Relaxed surfaces of HfRu5V2Ge2 (R-3m)

Miller indices refer to the conventional cell with roughly a = 4.3 Å, c = 26.5 Å. A slab's termination, or an adsorbate's site, needn't be the most stable one. Unless it was free, the lattice is the bulk crystal's, which may come from another functional.

A (0001) slab with N added as an adsorbate (8 Ge, 4 Hf, 1 N, 20 Ru and 8 V atoms), relaxed in RPBE with the first 24 atoms held:
41
Lattice="-8.6476 0 0 -4.3238 -7.5182 0 0 0 22.9655" pbc="T T F"
Ru -10.81 -3.798 6.694
Ru -6.486 -3.798 6.694
Ru -8.648 -0.039 6.694
Ru -4.324 -0.039 6.694
Ge -10.81 -6.301 7.1
Ge -6.486 -6.301 7.1
Ge -8.648 -2.542 7.1
Ge -4.324 -2.542 7.1
Ru -8.648 -5.049 8.15
Ru -4.324 -5.049 8.15
Ru -6.486 -1.29 8.15
Ru -2.162 -1.29 8.15
V -10.81 -3.808 8.911
V -6.486 -3.808 8.911
V -8.648 -0.049 8.911
V -4.324 -0.049 8.911
Ru -10.81 -6.29 9.734
Ru -6.486 -6.29 9.734
Ru -8.648 -2.531 9.734
Ru -4.324 -2.531 9.734
V -8.648 -5.013 10.556
V -4.324 -5.013 10.556
V -6.486 -1.254 10.556
V -2.162 -1.254 10.556
Ru -4.324 -7.503 11.465
Ru -10.768 -3.793 11.473
Ru -6.528 -3.793 11.473
Ru -4.324 -0.015 11.453
Ge -4.324 -2.517 12.229
Ge -10.738 -6.268 12.511
Ge -6.558 -6.268 12.512
Ru -4.324 -5.016 13.035
Ru -6.524 -1.295 13.077
Ru -2.124 -1.294 13.077
Ru -8.648 -5.104 13.175
Ge -8.648 -2.701 13.259
Hf -4.324 -7.454 14.078
Hf -5.927 -3.503 14.458
Hf -2.721 -3.502 14.458
Hf -4.324 -0.736 14.466
N -4.324 -2.56 15.433

A (0001) slab with N added as an adsorbate (8 Ge, 4 Hf, 1 N, 20 Ru and 8 V atoms), relaxed in RPBE with the first 24 atoms held:
41
Lattice="-8.6476 0 0 -4.3238 -7.5182 0 0 0 22.9655" pbc="T T F"
Ru -10.81 -3.798 6.694
Ru -6.486 -3.798 6.694
Ru -8.648 -0.039 6.694
Ru -4.324 -0.039 6.694
Ge -10.81 -6.301 7.1
Ge -6.486 -6.301 7.1
Ge -8.648 -2.542 7.1
Ge -4.324 -2.542 7.1
Ru -8.648 -5.049 8.15
Ru -4.324 -5.049 8.15
Ru -6.486 -1.29 8.15
Ru -2.162 -1.29 8.15
V -10.81 -3.808 8.911
V -6.486 -3.808 8.911
V -8.648 -0.049 8.911
V -4.324 -0.049 8.911
Ru -10.81 -6.29 9.734
Ru -6.486 -6.29 9.734
Ru -8.648 -2.531 9.734
Ru -4.324 -2.531 9.734
V -8.648 -5.013 10.556
V -4.324 -5.013 10.556
V -6.486 -1.254 10.556
V -2.162 -1.254 10.556
Ru -10.809 -3.803 11.481
Ru -6.486 -3.775 11.481
Ru -8.624 -0.003 11.482
Ru -4.348 -0.003 11.482
Ge -6.485 -6.225 12.432
Ge -8.597 -2.553 12.432
Ge -4.374 -2.553 12.433
Ru -2.162 -1.274 12.843
Ru -8.664 -5.04 13.226
Ru -4.308 -5.04 13.226
Ru -6.485 -1.251 13.23
Ge -10.81 -6.284 13.514
Hf -6.485 -3.774 14.169
Hf -2.161 -3.41 14.28
Hf -4.008 -0.202 14.278
Hf -0.315 -0.203 14.279
N -2.16 -1.277 15.031

A (0001) slab with N added as an adsorbate (8 Ge, 4 Hf, 1 N, 20 Ru and 8 V atoms), relaxed in RPBE with the first 24 atoms held:
41
Lattice="-8.6476 0 0 -4.3238 -7.5182 0 0 0 22.9655" pbc="T T F"
Ru -10.81 -3.798 6.694
Ru -6.486 -3.798 6.694
Ru -8.648 -0.039 6.694
Ru -4.324 -0.039 6.694
Ge -10.81 -6.301 7.1
Ge -6.486 -6.301 7.1
Ge -8.648 -2.542 7.1
Ge -4.324 -2.542 7.1
Ru -8.648 -5.049 8.15
Ru -4.324 -5.049 8.15
Ru -6.486 -1.29 8.15
Ru -2.162 -1.29 8.15
V -10.81 -3.808 8.911
V -6.486 -3.808 8.911
V -8.648 -0.049 8.911
V -4.324 -0.049 8.911
Ru -10.81 -6.29 9.734
Ru -6.486 -6.29 9.734
Ru -8.648 -2.531 9.734
Ru -4.324 -2.531 9.734
V -8.648 -5.013 10.556
V -4.324 -5.013 10.556
V -6.486 -1.254 10.556
V -2.162 -1.254 10.556
Ru -8.648 -7.516 11.458
Ru -10.793 -3.77 11.482
Ru -6.502 -3.77 11.482
Ru -8.648 -0.028 11.451
Ge -4.324 -2.481 12.328
Ge -10.769 -6.253 12.543
Ge -6.527 -6.253 12.543
Ge -8.648 -2.588 12.67
Ru -4.324 -5.1 13.04
Ru -6.48 -1.265 13.11
Ru -2.167 -1.265 13.11
Ru -8.648 -5.059 13.192
Hf -8.648 -0.033 14.103
Hf -4.324 -0.062 14.154
Hf -6.235 -3.687 14.313
Hf -2.412 -3.687 14.313
N -4.324 -4.077 14.996

A (0001) slab (8 Ge, 4 Hf, 20 Ru and 8 V atoms), relaxed in RPBE with the first 24 atoms held:
40
Lattice="-8.6476 0 0 -4.3238 -7.5182 0 0 0 22.9655" pbc="T T F"
Ru -10.81 -3.798 6.694
Ru -6.486 -3.798 6.694
Ru -8.648 -0.039 6.694
Ru -4.324 -0.039 6.694
Ge -10.81 -6.301 7.1
Ge -6.486 -6.301 7.1
Ge -8.648 -2.542 7.1
Ge -4.324 -2.542 7.1
Ru -8.648 -5.049 8.15
Ru -4.324 -5.049 8.15
Ru -6.486 -1.29 8.15
Ru -2.162 -1.29 8.15
V -10.81 -3.808 8.911
V -6.486 -3.808 8.911
V -8.648 -0.049 8.911
V -4.324 -0.049 8.911
Ru -10.81 -6.29 9.734
Ru -6.486 -6.29 9.734
Ru -8.648 -2.531 9.734
Ru -4.324 -2.531 9.734
V -8.648 -5.013 10.556
V -4.324 -5.013 10.556
V -6.486 -1.254 10.556
V -2.162 -1.254 10.556
Ru -10.809 -3.772 11.467
Ru -6.486 -3.772 11.467
Ru -8.648 -0.014 11.467
Ru -4.324 -0.013 11.467
Ge -10.809 -6.279 12.514
Ge -6.486 -6.279 12.514
Ge -8.648 -2.52 12.522
Ge -4.324 -2.519 12.514
Ru -8.648 -5.026 13.133
Ru -4.324 -5.026 13.131
Ru -6.486 -1.267 13.132
Ru -2.162 -1.267 13.132
Hf -10.811 -3.772 14.14
Hf -6.484 -3.772 14.14
Hf -8.648 -0.01 14.14
Hf -4.324 -0.012 14.14
